Relaxed structures: Cmc21 K2S3(110) on I-42d MgGeAs2(100)

3 cells of K2S3(110) on 2 of MgGeAs2(100), with [1-10] along [010]; the film is strained by +0.5% and −3.0% in the plane and +1.2% along its normal. The learned potential PET-MAD placed the film on the substrate, for up to three pairs of terminations. DFT then relaxed up to 6 Å on each side of the interface, with the rest of the substrate held and the rest of the film rigid, and the same atoms of each slab alone.

The interface (64 As, 32 Ge, 48 K, 32 Mg and 72 S atoms), relaxed in r2SCAN+rVV10:
248
Lattice="5.9442 0 0 0 22.1413 0 0 0 61.44" pbc="T T F"
Ge 5.195 6.564 6.697
Ge 5.195 17.635 6.697
As 1.996 1.575 8.225
As 1.996 12.645 8.225
As 5.16 4.819 8.297
As 5.16 15.89 8.297
As 0.971 6.608 8.467
As 4.222 9.341 8.479
Mg 0.305 10.849 8.488
As 0.971 17.678 8.467
As 4.222 20.412 8.479
Mg 0.305 21.919 8.488
Ge 2.981 0.026 9.808
Mg 0.186 2.727 9.767
Mg 3.047 5.483 9.794
Ge 2.981 11.097 9.808
Mg 0.186 13.797 9.767
Mg 3.047 16.554 9.794
Ge 5.836 8.231 9.989
Ge 5.836 19.302 9.989
As 1.452 9.689 11.186
As 1.452 20.759 11.186
As 4.361 1.4 11.32
As 4.361 12.471 11.32
As 1.506 4.16 11.497
As 4.523 6.864 11.454
As 1.506 15.231 11.497
As 4.523 17.935 11.454
Mg 0 0 12.856
Ge 2.972 2.768 12.856
Ge 0 5.535 12.856
Mg 2.972 8.303 12.856
Mg 0 11.071 12.856
Ge 2.972 13.838 12.856
Ge 0 16.606 12.856
Mg 2.972 19.374 12.856
As 4.458 4.152 14.195
As 4.458 15.222 14.195
As 1.633 1.384 14.342
As 1.339 6.919 14.342
As 1.633 12.454 14.342
As 1.339 17.99 14.342
As 4.458 9.687 14.489
As 4.458 20.758 14.489
Ge 2.972 0 15.828
Mg 0 2.768 15.828
Mg 2.972 5.535 15.828
Ge 0 8.303 15.828
Ge 2.972 11.071 15.828
Mg 0 13.838 15.828
Mg 2.972 16.606 15.828
Ge 0 19.374 15.828
As 1.486 9.687 17.167
As 1.486 20.758 17.167
As 4.311 1.384 17.314
As 4.605 6.919 17.314
As 4.311 12.454 17.314
As 4.605 17.99 17.314
As 1.486 4.152 17.461
As 1.486 15.222 17.461
Mg 0 0 18.8
Ge 2.972 2.768 18.8
Ge 0 5.535 18.8
Mg 2.972 8.303 18.8
Mg 0 11.071 18.8
Ge 2.972 13.838 18.8
Ge 0 16.606 18.8
Mg 2.972 19.374 18.8
As 4.458 4.152 20.139
As 4.458 15.222 20.139
As 1.633 1.384 20.286
As 1.339 6.919 20.286
As 1.633 12.454 20.286
As 1.339 17.99 20.286
As 4.458 9.687 20.433
As 4.458 20.758 20.433
Ge 2.972 0 21.772
Mg 0 2.768 21.772
Mg 2.972 5.535 21.772
Ge 0 8.303 21.772
Ge 2.972 11.071 21.772
Mg 0 13.838 21.772
Mg 2.972 16.606 21.772
Ge 0 19.374 21.772
As 1.486 9.687 23.111
As 1.486 20.758 23.111
As 4.311 1.384 23.258
As 4.605 6.919 23.258
As 4.311 12.454 23.258
As 4.605 17.99 23.258
As 1.486 4.152 23.405
As 1.486 15.222 23.405
Mg 0 0 24.744
Ge 2.972 2.768 24.744
Ge 0 5.535 24.744
Mg 2.972 8.303 24.744
Mg 0 11.071 24.744
Ge 2.972 13.838 24.744
Ge 0 16.606 24.744
Mg 2.972 19.374 24.744
As 4.423 4.193 26.128
As 4.492 15.176 26.092
As 1.539 12.534 26.152
As 1.637 1.375 26.253
As 1.299 6.981 26.268
As 4.379 9.764 26.301
As 1.386 17.94 26.261
As 4.51 20.682 26.354
Ge 2.878 11.162 27.565
Ge 5.753 8.348 27.695
Mg 3.082 16.556 27.739
Ge 2.964 22.006 27.664
Mg 0.083 2.862 27.762
Mg 2.919 5.613 27.849
Mg 0.094 13.924 27.817
Ge 5.933 19.282 27.768
As 1.172 10.088 28.977
As 4.428 1.147 29.161
As 4.947 17.655 29.229
As 1.386 20.823 29.158
As 4.725 6.918 29.322
As 3.886 12.716 29.254
As 2.151 14.495 29.458
As 1.286 4.375 29.681
Ge 2.809 2.699 29.886
Mg 3.12 8.776 29.934
Mg 2.949 18.946 30.097
Ge 1.795 12.33 30.591
K 0.089 0.775 31.896
K 5.858 15.958 31.856
S 3.017 2.017 32.118
K 0.173 8.057 32.086
S 2.84 17.455 32.081
S 3.236 9.133 32.352
S 1.815 10.434 33.242
S 1.696 3.239 33.282
S 1.481 18.277 33.463
K 2.562 14.059 33.672
K 2.681 6.407 33.881
K 2.522 21.321 33.894
S 5.535 13.235 33.989
S 5.653 5.696 34.225
S 5.478 20.612 34.176
S 1.219 2.01 34.881
S 1.122 16.815 34.897
S 1.241 9.397 34.951
K 4.206 2.97 35.099
K 4.241 10.41 35.083
K 4.106 17.791 35.065
S 4.958 14.399 35.632
S 5.024 6.931 35.794
S 4.892 21.813 35.782
S 3.622 13.21 36.732
S 3.639 5.767 36.849
S 3.561 20.596 36.845
K 0.691 12.013 37.003
K 0.716 4.566 37.109
K 0.627 19.367 37.057
K 1.777 0.916 37.872
K 1.777 8.297 37.872
K 1.777 15.677 37.872
S 4.779 2.123 38.095
S 4.779 9.503 38.095
S 4.779 16.884 38.095
S 3.458 3.302 39.194
S 3.458 10.683 39.194
S 3.458 18.063 39.194
K 4.264 6.658 39.791
K 4.264 14.039 39.791
K 4.264 21.419 39.791
S 1.311 5.803 40.024
S 1.311 13.184 40.024
S 1.311 20.564 40.024
S 2.88 2.104 40.802
S 2.88 9.484 40.802
S 2.88 16.865 40.802
K 5.875 2.969 41.035
K 5.875 10.349 41.035
K 5.875 17.73 41.035
S 0.731 6.99 41.641
S 0.731 14.37 41.641
S 0.731 21.751 41.641
S 5.354 5.799 42.73
S 5.354 13.179 42.73
S 5.355 20.559 42.73
K 2.41 4.607 42.951
K 2.41 11.987 42.951
K 2.41 19.367 42.951
K 3.539 0.916 43.795
K 3.539 8.297 43.795
K 3.539 15.677 43.795
S 0.597 2.123 44.018
S 0.597 9.503 44.018
S 0.597 16.884 44.018
S 5.22 3.302 45.118
S 5.22 10.683 45.118
S 5.22 18.063 45.118
K 0.082 6.658 45.715
K 0.082 14.039 45.715
K 0.082 21.419 45.715
S 3.073 5.803 45.947
S 3.073 13.184 45.947
S 3.073 20.564 45.947
S 4.641 2.104 46.725
S 4.641 9.484 46.725
S 4.641 16.865 46.725
K 1.692 2.969 46.958
K 1.692 10.349 46.958
K 1.692 17.73 46.958
S 2.493 6.99 47.564
S 2.493 14.37 47.564
S 2.493 21.751 47.564
S 1.172 5.799 48.653
S 1.172 13.179 48.653
S 1.172 20.559 48.653
K 4.173 4.607 48.875
K 4.173 11.987 48.875
K 4.173 19.367 48.875
K 5.242 0.896 49.682
K 5.242 8.277 49.682
K 5.242 15.657 49.682
S 2.289 2.12 49.928
S 2.289 9.501 49.928
S 2.289 16.881 49.928
S 0.941 3.293 51.018
S 0.941 10.673 51.018
S 0.941 18.054 51.018
K 1.757 6.676 51.678
K 1.757 14.056 51.678
K 1.757 21.437 51.678
S 4.742 5.794 51.817
S 4.742 13.174 51.817
S 4.742 20.555 51.817
S 0.413 2.123 52.668
S 0.413 9.503 52.668
S 0.413 16.883 52.668
K 3.402 2.89 52.821
K 3.402 10.271 52.821
K 3.402 17.651 52.821
S 4.163 6.829 53.54
S 4.163 14.209 53.54
S 4.163 21.59 53.54
K 0.166 4.722 54.62
K 0.166 12.103 54.62
K 0.166 19.483 54.62
S 3.127 5.491 54.736
S 3.127 12.871 54.736
S 3.127 20.252 54.736

The strained slab of Cmc21 K2S3(110) alone (48 K and 72 S atoms), relaxed in r2SCAN+rVV10:
120
Lattice="5.9442 0 0 0 22.1413 0 0 0 35.84" pbc="T T F"
S 2.782 1.854 6.583
S 2.782 9.234 6.583
S 2.782 16.614 6.583
K 5.737 1.038 6.682
K 5.737 8.419 6.682
K 5.737 15.799 6.682
S 1.7 3.173 7.768
S 1.7 10.553 7.768
S 1.7 17.934 7.768
K 2.487 6.601 8.466
K 2.487 13.981 8.466
K 2.487 21.361 8.466
S 5.481 5.807 8.635
S 5.481 13.188 8.636
S 5.481 20.568 8.636
S 1.149 2.11 9.486
S 1.149 9.49 9.486
S 1.149 16.87 9.486
K 4.125 3.006 9.613
K 4.125 10.386 9.613
K 4.125 17.766 9.613
S 4.93 6.998 10.27
S 4.93 14.378 10.27
S 4.93 21.759 10.27
S 3.584 5.815 11.356
S 3.584 13.195 11.356
S 3.584 20.576 11.356
K 0.634 4.607 11.607
K 0.634 11.987 11.607
K 0.634 19.368 11.607
K 1.722 0.928 12.416
K 1.722 8.308 12.416
K 1.722 15.688 12.416
S 4.724 2.134 12.639
S 4.724 9.515 12.639
S 4.724 16.895 12.639
S 3.403 3.314 13.739
S 3.403 10.694 13.739
S 3.403 18.075 13.739
K 4.209 6.67 14.336
K 4.209 14.05 14.336
K 4.209 21.431 14.336
S 1.256 5.815 14.568
S 1.256 13.195 14.568
S 1.256 20.576 14.568
S 2.824 2.115 15.346
S 2.824 9.496 15.346
S 2.824 16.876 15.346
K 5.819 2.98 15.579
K 5.819 10.36 15.579
K 5.819 17.741 15.579
S 0.675 7.001 16.185
S 0.675 14.382 16.185
S 0.675 21.762 16.185
S 5.299 5.81 17.274
S 5.299 13.191 17.274
S 5.299 20.571 17.274
K 2.355 4.618 17.496
K 2.355 11.998 17.496
K 2.355 19.379 17.496
K 3.484 0.928 18.34
K 3.484 8.308 18.34
K 3.484 15.688 18.34
S 0.541 2.134 18.562
S 0.541 9.515 18.562
S 0.541 16.895 18.562
S 5.165 3.314 19.662
S 5.165 10.694 19.662
S 5.165 18.075 19.662
K 0.027 6.67 20.259
K 0.027 14.05 20.259
K 0.027 21.431 20.259
S 3.018 5.815 20.491
S 3.018 13.195 20.491
S 3.018 20.576 20.491
S 4.586 2.115 21.269
S 4.586 9.496 21.269
S 4.586 16.876 21.269
K 1.637 2.98 21.502
K 1.637 10.36 21.502
K 1.637 17.741 21.502
S 2.437 7.001 22.108
S 2.437 14.382 22.108
S 2.437 21.762 22.108
S 1.117 5.81 23.197
S 1.117 13.191 23.197
S 1.117 20.571 23.197
K 4.117 4.618 23.419
K 4.117 11.998 23.419
K 4.117 19.379 23.419
K 5.187 0.907 24.227
K 5.187 8.288 24.227
K 5.187 15.668 24.227
S 2.233 2.132 24.473
S 2.233 9.512 24.473
S 2.233 16.893 24.473
S 0.885 3.304 25.562
S 0.885 10.685 25.562
S 0.885 18.065 25.562
K 1.702 6.688 26.222
K 1.702 14.068 26.222
K 1.702 21.448 26.222
S 4.686 5.805 26.361
S 4.686 13.186 26.361
S 4.686 20.566 26.361
S 0.358 2.134 27.212
S 0.358 9.514 27.212
S 0.358 16.895 27.212
K 3.346 2.902 27.366
K 3.346 10.282 27.366
K 3.346 17.663 27.366
S 4.107 6.84 28.084
S 4.107 14.22 28.084
S 4.107 21.601 28.084
K 0.11 4.734 29.164
K 0.11 12.114 29.164
K 0.11 19.495 29.164
S 3.071 5.502 29.28
S 3.071 12.883 29.28
S 3.071 20.263 29.28

The interface (64 As, 32 Ge, 48 K, 32 Mg and 72 S atoms), relaxed in r2SCAN+rVV10:
248
Lattice="5.9442 0 0 0 22.1413 0 0 0 61.44" pbc="T T F"
As 1.132 0.445 6.824
As 1.132 11.516 6.824
As 5.215 9.897 7.036
As 5.215 20.968 7.036
Ge 0.494 8.209 8.412
Ge 3.019 10.814 8.408
Ge 0.494 19.279 8.412
Ge 3.019 21.885 8.408
Mg 0.389 2.212 8.586
Mg 0.389 13.283 8.586
Mg 2.403 6.347 8.798
Mg 2.403 17.418 8.798
As 4.199 1.449 9.744
As 4.728 6.975 9.738
As 4.199 12.52 9.744
As 4.728 18.046 9.738
As 1.48 4.18 9.949
As 1.48 15.251 9.949
As 1.678 9.609 10.029
As 1.678 20.68 10.029
Mg 5.89 0.035 11.319
Ge 2.978 2.789 11.344
Ge 5.895 5.535 11.323
Mg 5.89 11.106 11.319
Ge 2.978 13.86 11.344
Ge 5.895 16.606 11.323
Mg 3.146 8.166 11.47
Mg 3.146 19.237 11.47
As 4.458 4.152 12.694
As 4.458 15.222 12.694
As 1.633 1.384 12.841
As 1.339 6.919 12.841
As 1.633 12.454 12.841
As 1.339 17.99 12.841
As 4.458 9.687 12.988
As 4.458 20.758 12.988
Ge 2.972 0 14.327
Mg 0 2.768 14.327
Mg 2.972 5.535 14.327
Ge 0 8.303 14.327
Ge 2.972 11.071 14.327
Mg 0 13.838 14.327
Mg 2.972 16.606 14.327
Ge 0 19.374 14.327
As 1.486 9.687 15.666
As 1.486 20.758 15.666
As 4.311 1.384 15.813
As 4.605 6.919 15.813
As 4.311 12.454 15.813
As 4.605 17.99 15.813
As 1.486 4.152 15.96
As 1.486 15.222 15.96
Mg 0 0 17.299
Ge 2.972 2.768 17.299
Ge 0 5.535 17.299
Mg 2.972 8.303 17.299
Mg 0 11.071 17.299
Ge 2.972 13.838 17.299
Ge 0 16.606 17.299
Mg 2.972 19.374 17.299
As 4.458 4.152 18.638
As 4.458 15.222 18.638
As 1.633 1.384 18.785
As 1.339 6.919 18.785
As 1.633 12.454 18.785
As 1.339 17.99 18.785
As 4.458 9.687 18.932
As 4.458 20.758 18.932
Ge 2.972 0 20.271
Mg 0 2.768 20.271
Mg 2.972 5.535 20.271
Ge 0 8.303 20.271
Ge 2.972 11.071 20.271
Mg 0 13.838 20.271
Mg 2.972 16.606 20.271
Ge 0 19.374 20.271
As 1.486 9.687 21.61
As 1.486 20.758 21.61
As 4.311 1.384 21.757
As 4.605 6.919 21.757
As 4.311 12.454 21.757
As 4.605 17.99 21.757
As 1.486 4.152 21.904
As 1.486 15.222 21.904
Mg 0 0 23.243
Ge 2.972 2.768 23.243
Ge 0 5.535 23.243
Mg 2.972 8.303 23.243
Mg 0 11.071 23.243
Ge 2.972 13.838 23.243
Ge 0 16.606 23.243
Mg 2.972 19.374 23.243
As 4.458 4.152 24.583
As 4.458 15.222 24.583
As 1.633 1.384 24.729
As 1.339 6.919 24.729
As 1.633 12.454 24.729
As 1.339 17.99 24.729
As 4.458 9.687 24.876
As 4.458 20.758 24.876
Mg 5.846 2.695 26.117
Ge 3.031 0.022 26.249
Mg 3.152 5.686 26.182
Ge 0.035 8.411 26.218
Mg 5.893 13.767 26.239
Mg 3.015 16.633 26.161
Ge 5.931 19.394 26.245
Ge 2.994 11.02 26.25
As 1.295 4.345 27.462
As 1.443 20.862 27.637
As 1.355 9.866 27.667
As 1.604 15.16 27.71
As 4.242 1.5 27.778
As 4.271 12.359 27.792
As 4.615 17.964 27.76
As 4.68 7.165 27.873
Mg 2.238 7.593 28.563
Ge 2.433 2.785 28.922
Mg 2.478 18.828 28.869
Mg 0.51 0.806 29.034
Ge 5.78 16.159 29.004
Ge 5.824 5.396 29.139
Ge 2.665 13.511 29.232
Mg 0.204 12.314 29.706
As 3.652 4.427 30.447
As 4.594 14.551 30.416
As 1.337 17.219 30.589
As 1.817 6.096 30.671
S 0.433 0.61 31.475
K 3.224 9.43 31.525
S 0.253 10.581 31.608
K 3.432 1.247 31.735
S 0.102 18.725 31.84
S 0.606 2.638 32.142
K 3.713 16.716 32.55
S 1.437 11.654 32.998
S 1.468 19.221 33.318
K 0.511 14.745 33.373
K 0.564 7.554 33.494
S 3.525 6.815 33.887
S 1.63 2.764 33.959
S 3.432 14.015 34.1
S 3.507 21.358 34.223
K 0.594 22.064 34.268
K 4.664 3.879 34.478
S 1.883 10.341 34.547
S 1.718 17.691 34.726
K 4.873 11.266 34.849
K 4.802 18.687 35.082
S 4.148 7.949 35.53
S 4.099 15.272 35.621
S 4.015 0.472 35.798
S 5.465 6.714 36.603
S 5.505 14.133 36.661
K 2.483 5.63 36.876
K 2.429 12.891 36.907
S 5.33 21.434 36.925
K 2.338 20.206 37.063
K 1.286 1.843 37.744
K 1.286 9.224 37.744
K 1.286 16.604 37.744
S 4.228 3.05 37.966
S 4.228 10.431 37.966
S 4.228 17.811 37.966
S 5.549 4.23 39.066
S 5.549 11.61 39.066
S 5.549 18.991 39.066
K 4.743 0.205 39.663
K 4.743 7.586 39.663
K 4.743 14.966 39.663
S 1.752 6.731 39.895
S 1.752 14.111 39.895
S 1.752 21.491 39.895
S 0.183 3.031 40.673
S 0.183 10.411 40.673
S 0.183 17.792 40.673
K 3.133 3.896 40.906
K 3.133 11.276 40.906
K 3.133 18.657 40.906
S 2.332 0.537 41.512
S 2.332 7.917 41.512
S 2.332 15.298 41.512
S 3.653 6.726 42.601
S 3.653 14.106 42.601
S 3.653 21.487 42.601
K 0.652 5.534 42.823
K 0.652 12.914 42.823
K 0.652 20.295 42.823
K 5.468 1.843 43.667
K 5.468 9.224 43.667
K 5.468 16.604 43.667
S 2.466 3.05 43.889
S 2.466 10.431 43.889
S 2.466 17.811 43.889
S 3.787 4.23 44.989
S 3.787 11.61 44.989
S 3.787 18.991 44.989
K 2.981 0.205 45.586
K 2.981 7.586 45.586
K 2.981 14.966 45.586
S 5.934 6.731 45.818
S 5.934 14.111 45.818
S 5.934 21.491 45.818
S 4.366 3.031 46.596
S 4.366 10.411 46.596
S 4.366 17.792 46.596
K 1.371 3.896 46.829
K 1.371 11.276 46.829
K 1.371 18.657 46.829
S 0.57 0.537 47.435
S 0.57 7.917 47.435
S 0.57 15.298 47.435
S 1.891 6.726 48.524
S 1.891 14.106 48.524
S 1.891 21.487 48.524
K 4.835 5.534 48.746
K 4.835 12.914 48.746
K 4.835 20.295 48.746
K 3.765 1.823 49.554
K 3.765 9.204 49.554
K 3.765 16.584 49.554
S 0.774 3.048 49.8
S 0.774 10.428 49.8
S 0.774 17.809 49.8
S 2.122 4.22 50.889
S 2.122 11.6 50.889
S 2.122 18.981 50.889
K 1.306 0.223 51.549
K 1.306 7.603 51.549
K 1.306 14.984 51.549
S 4.266 6.721 51.688
S 4.266 14.101 51.688
S 4.266 21.482 51.688
S 2.65 3.05 52.539
S 2.65 10.43 52.539
S 2.65 17.811 52.539
K 5.605 3.818 52.693
K 5.605 11.198 52.693
K 5.605 18.578 52.693
S 4.844 0.375 53.412
S 4.844 7.756 53.412
S 4.844 15.136 53.412
K 2.897 5.65 54.491
K 2.897 13.03 54.491
K 2.897 20.411 54.491
S 5.88 6.418 54.607
S 5.88 13.799 54.607
S 5.88 21.179 54.607
